Relaxed structures: C2/c LuNbO4(010) on R-3m Bi2GeTe4(0001)

3 cells of LuNbO4(010) on 5 of Bi2GeTe4(0001), with [102] along [10-10]; the film is strained by +4.5% and +0.3% in the plane and −1.4% along its normal. The learned potential PET-MAD placed the film on the substrate, for up to three pairs of terminations. DFT then relaxed up to 6 Å on each side of the interface, with the rest of the substrate held and the rest of the film rigid, and the same atoms of each slab alone.

The interface (20 Bi, 10 Ge, 24 Lu, 24 Nb, 96 O and 40 Te atoms), relaxed in r2SCAN+rVV10:
214
Lattice="0 7.5043 0 -10.8315 -3.7521 0 0 0 61.44" pbc="T T F"
Te -8.662 -2.5 6.707
Te -10.829 1.252 6.707
Te -6.496 1.252 6.707
Te -2.163 1.252 6.707
Te -4.33 5.005 6.707
Bi -10.826 -3.751 8.45
Bi -8.66 0.001 8.45
Bi -4.327 0.001 8.45
Bi -6.493 3.754 8.45
Bi -2.161 3.754 8.45
Te -10.829 -1.249 10.557
Te -6.497 -1.249 10.557
Te -8.663 2.503 10.557
Te -4.331 2.503 10.557
Te -2.164 6.255 10.557
Ge -8.665 -2.501 12.194
Ge -6.499 1.251 12.194
Ge -2.166 1.251 12.194
Ge -4.333 5.003 12.194
Ge 0 5.003 12.194
Te -8.665 0 13.841
Te -4.333 0 13.841
Te 0 0 13.841
Te -6.499 3.752 13.841
Te -2.166 3.752 13.841
Bi -6.499 -1.251 15.934
Bi -8.665 2.501 15.934
Bi -4.333 2.501 15.934
Bi 0 2.501 15.934
Bi -2.166 6.254 15.934
Te -8.665 -2.501 17.68
Te -6.499 1.251 17.68
Te -2.166 1.251 17.68
Te -4.333 5.003 17.68
Te 0 5.003 17.68
Te -8.665 0 20.801
Te -4.333 0 20.801
Te 0 0 20.801
Te -6.499 3.752 20.801
Te -2.166 3.752 20.801
Bi -6.499 -1.251 22.547
Bi -8.665 2.501 22.547
Bi -4.333 2.501 22.547
Bi 0 2.501 22.547
Bi -2.166 6.254 22.547
Te -8.665 -2.501 24.64
Te -6.499 1.251 24.64
Te -2.166 1.251 24.64
Te -4.333 5.003 24.64
Te 0 5.003 24.64
Ge -8.665 0 26.287
Ge -4.333 0 26.287
Ge 0 0 26.287
Ge -6.499 3.752 26.287
Ge -2.166 3.752 26.287
Te -6.499 -1.247 27.914
Te -8.659 2.498 27.947
Te -4.326 2.508 27.923
Te -0.006 2.537 27.952
Te -2.182 6.262 27.954
Bi -8.661 -2.48 30.048
Bi -6.507 1.273 30.003
Bi -4.332 5.025 30.022
Bi 0 5.044 30.025
Bi -2.178 1.278 30.071
Te -8.65 0.029 31.726
Te -10.819 -3.667 31.794
Te -4.309 -0.019 31.78
Te -6.54 3.726 31.77
Te -2.189 3.796 31.758
O -5.076 2.007 34.347
O -5.596 -1.901 34.352
O -8.691 -1.8 34.356
O -1.981 1.809 34.354
O -9.204 1.88 34.35
O -1.467 5.772 34.35
Lu -10.754 -1.857 35.317
Nb -7.142 -1.837 35.327
Nb -10.752 1.925 35.323
Lu -7.138 1.933 35.314
Nb -3.529 1.916 35.321
Lu -3.53 5.681 35.31
O -6.989 -0.076 36.144
O -3.358 3.675 36.141
O -0.081 3.912 36.13
O -3.702 0.165 36.158
O -10.593 3.669 36.181
O -7.291 3.917 36.172
O -9.13 -1.654 36.943
O -8.758 1.74 36.941
O -1.539 1.736 36.946
O -5.517 2.1 36.942
O -5.148 5.491 36.942
O -1.909 5.853 36.943
Nb -8.94 0.043 37.791
Nb -1.719 0.041 37.802
Nb -5.337 3.797 37.797
Lu -5.33 0.045 37.875
Lu -8.944 3.794 37.883
Lu -1.724 3.794 37.871
O -7.4 -0.28 38.806
O -10.486 0.369 38.797
O -3.265 0.367 38.809
O -3.79 3.472 38.804
O -6.874 4.118 38.815
O -0.181 7.226 38.821
O -9.245 -2.132 39.564
O -5.031 -1.533 39.565
O -5.634 1.62 39.564
O -8.642 2.219 39.565
O -1.421 2.219 39.565
O -2.024 5.372 39.564
Lu -7.137 -1.836 40.496
Lu -10.747 1.916 40.496
Lu -3.526 1.916 40.496
Nb -10.749 -1.836 40.625
Nb -7.138 1.916 40.625
Nb -3.528 5.668 40.625
O -10.561 -0.142 41.501
O -3.34 -0.142 41.501
O -7.325 0.222 41.505
O -0.104 0.222 41.505
O -6.95 3.61 41.501
O -3.715 3.974 41.505
O -8.754 -2.017 42.172
O -5.52 -1.655 42.166
O -5.144 1.735 42.172
O -9.131 2.098 42.166
O -1.91 2.097 42.166
O -1.533 5.487 42.172
Nb -5.334 0.039 43.047
Nb -8.944 3.791 43.047
Nb -1.724 3.791 43.047
Lu -8.942 0.042 43.176
Lu -1.721 0.042 43.176
Lu -5.332 3.794 43.176
O -10.448 -3.411 44.107
O -3.831 -0.256 44.108
O -6.837 0.341 44.107
O -7.441 3.496 44.108
O -0.22 3.496 44.108
O -3.227 4.094 44.107
O -8.642 -1.533 44.846
O -9.245 1.62 44.845
O -2.024 1.62 44.845
O -5.031 2.219 44.846
O -5.634 5.372 44.845
O -1.421 5.971 44.846
Lu -10.747 -1.836 45.777
Lu -7.137 1.916 45.777
Lu -3.526 5.668 45.777
Nb -7.138 -1.836 45.906
Nb -10.749 1.916 45.906
Nb -3.528 1.916 45.906
O -6.95 -0.142 46.782
O -3.715 0.222 46.786
O -10.561 3.61 46.782
O -3.34 3.61 46.782
O -7.325 3.974 46.786
O -0.104 3.974 46.786
O -9.131 -1.655 47.447
O -5.52 2.097 47.447
O -1.91 5.85 47.447
O -8.754 1.735 47.453
O -1.533 1.735 47.453
O -5.144 5.487 47.453
Nb -8.944 0.039 48.328
Nb -1.724 0.039 48.328
Nb -5.334 3.791 48.328
Lu -5.332 0.042 48.457
Lu -8.942 3.794 48.457
Lu -1.721 3.794 48.457
O -7.441 -0.256 49.389
O -10.448 0.341 49.388
O -3.227 0.341 49.388
O -3.831 3.496 49.389
O -6.837 4.094 49.388
O -0.22 7.248 49.389
O -9.219 -2.158 50.181
O -5.062 -1.508 50.186
O -5.608 1.594 50.181
O -8.672 2.244 50.186
O -1.451 2.244 50.186
O -1.998 5.347 50.181
Lu -7.14 -1.833 51.1
Lu -10.751 1.919 51.1
Lu -3.53 1.919 51.1
Nb -10.75 -1.835 51.21
Nb -7.139 1.917 51.21
Nb -3.529 5.669 51.21
O -10.566 -0.135 52.05
O -3.345 -0.135 52.05
O -7.339 0.219 52.049
O -0.118 0.219 52.049
O -6.955 3.617 52.05
O -3.728 3.971 52.049
O -8.816 -1.973 52.855
O -5.485 -1.692 52.861
O -5.206 1.779 52.855
O -9.095 2.06 52.861
O -1.874 2.06 52.861
O -1.595 5.531 52.855
Lu -8.957 0.043 53.69
Nb -5.345 0.045 53.717
Lu -1.736 0.043 53.69
Nb -8.956 3.797 53.717
Lu -5.347 3.795 53.69
Nb -1.734 3.797 53.717
O -3.789 -0.012 54.686
O -6.902 0.108 54.684
O -7.4 3.74 54.686
O -0.179 3.74 54.686
O -10.513 3.861 54.684
O -3.292 3.861 54.684

The strained slab of C2/c LuNbO4(010) alone (24 Lu, 24 Nb and 96 O atoms), relaxed in r2SCAN+rVV10:
144
Lattice="0 7.5043 0 -10.8315 -3.7521 0 0 0 33.6" pbc="T T F"
O -5.584 -1.894 6.656
O -8.691 -1.754 6.655
O -9.194 1.859 6.656
O -1.973 1.859 6.656
O -5.081 1.999 6.655
O -1.47 5.751 6.655
Nb -7.138 -1.824 7.618
Nb -10.749 1.928 7.618
Nb -3.528 1.928 7.618
Lu -10.748 -1.825 7.654
Lu -7.137 1.928 7.654
Lu -3.527 5.68 7.654
O -6.979 -0.078 8.468
O -3.685 0.18 8.465
O -10.59 3.674 8.468
O -3.369 3.674 8.468
O -7.296 3.932 8.465
O -0.075 3.932 8.465
O -9.134 -1.645 9.265
O -8.746 1.748 9.266
O -1.525 1.748 9.265
O -5.524 2.107 9.265
O -5.135 5.5 9.266
O -1.913 5.859 9.265
Nb -8.936 0.051 10.116
Nb -1.715 0.051 10.116
Nb -5.326 3.803 10.116
Lu -5.327 0.051 10.197
Lu -8.938 3.803 10.197
Lu -1.717 3.803 10.197
O -7.395 -0.273 11.128
O -10.48 0.376 11.124
O -3.259 0.376 11.124
O -3.785 3.479 11.128
O -6.869 4.128 11.124
O -0.174 7.232 11.128
O -9.239 -2.124 11.886
O -5.025 -1.526 11.888
O -5.628 1.628 11.886
O -8.635 2.227 11.888
O -1.414 2.227 11.888
O -2.018 5.38 11.886
Lu -7.13 -1.828 12.818
Lu -10.741 1.924 12.818
Lu -3.52 1.924 12.818
Nb -10.742 -1.828 12.948
Nb -7.132 1.924 12.948
Nb -3.521 5.676 12.948
O -10.555 -0.134 13.823
O -3.334 -0.134 13.823
O -7.319 0.229 13.828
O -0.098 0.229 13.828
O -6.944 3.618 13.823
O -3.709 3.981 13.828
O -8.748 -2.009 14.495
O -5.514 -1.647 14.489
O -5.137 1.743 14.495
O -9.124 2.105 14.489
O -1.903 2.105 14.489
O -1.527 5.495 14.495
Nb -5.328 0.047 15.37
Nb -8.938 3.799 15.37
Nb -1.717 3.799 15.37
Lu -8.936 0.049 15.499
Lu -1.715 0.05 15.499
Lu -5.325 3.802 15.499
O -10.441 -3.403 16.43
O -3.824 -0.248 16.431
O -6.831 0.349 16.43
O -7.435 3.504 16.431
O -0.214 3.504 16.431
O -3.22 4.101 16.43
O -8.635 -1.526 17.169
O -9.239 1.628 17.167
O -2.018 1.628 17.167
O -5.025 2.227 17.169
O -5.628 5.38 17.167
O -1.414 5.979 17.169
Lu -10.741 -1.828 18.099
Lu -7.13 1.924 18.099
Lu -3.52 5.676 18.099
Nb -7.132 -1.828 18.229
Nb -10.742 1.924 18.229
Nb -3.521 1.924 18.229
O -6.944 -0.134 19.105
O -3.709 0.229 19.109
O -10.555 3.618 19.105
O -3.334 3.618 19.105
O -7.319 3.981 19.109
O -0.098 3.981 19.109
O -9.124 -1.647 19.77
O -8.748 1.743 19.776
O -1.527 1.743 19.776
O -5.514 2.105 19.77
O -5.137 5.495 19.776
O -1.903 5.857 19.77
Nb -8.938 0.047 20.651
Nb -1.717 0.047 20.651
Nb -5.328 3.799 20.651
Lu -5.325 0.05 20.78
Lu -8.936 3.802 20.78
Lu -1.715 3.802 20.78
O -7.435 -0.248 21.712
O -10.441 0.349 21.711
O -3.22 0.349 21.711
O -3.824 3.504 21.712
O -6.831 4.101 21.711
O -0.214 7.256 21.712
O -9.212 -2.15 22.504
O -5.056 -1.5 22.508
O -5.602 1.602 22.504
O -8.666 2.252 22.508
O -1.445 2.252 22.508
O -1.992 5.354 22.504
Lu -7.134 -1.826 23.423
Lu -10.744 1.926 23.423
Lu -3.523 1.926 23.423
Nb -10.743 -1.827 23.533
Nb -7.133 1.925 23.533
Nb -3.522 5.677 23.533
O -10.559 -0.127 24.372
O -3.338 -0.127 24.372
O -7.333 0.226 24.372
O -0.112 0.226 24.372
O -6.949 3.625 24.372
O -3.722 3.979 24.372
O -8.81 -1.965 25.177
O -5.478 -1.684 25.184
O -5.199 1.787 25.177
O -9.089 2.068 25.184
O -1.868 2.068 25.184
O -1.589 5.539 25.177
Lu -8.951 0.051 26.013
Nb -5.339 0.052 26.04
Lu -1.73 0.051 26.013
Nb -8.949 3.804 26.04
Lu -5.34 3.803 26.013
Nb -1.728 3.804 26.04
O -10.507 -3.636 27.007
O -3.783 -0.004 27.009
O -6.896 0.116 27.007
O -7.394 3.748 27.009
O -0.172 3.748 27.009
O -3.285 3.868 27.007
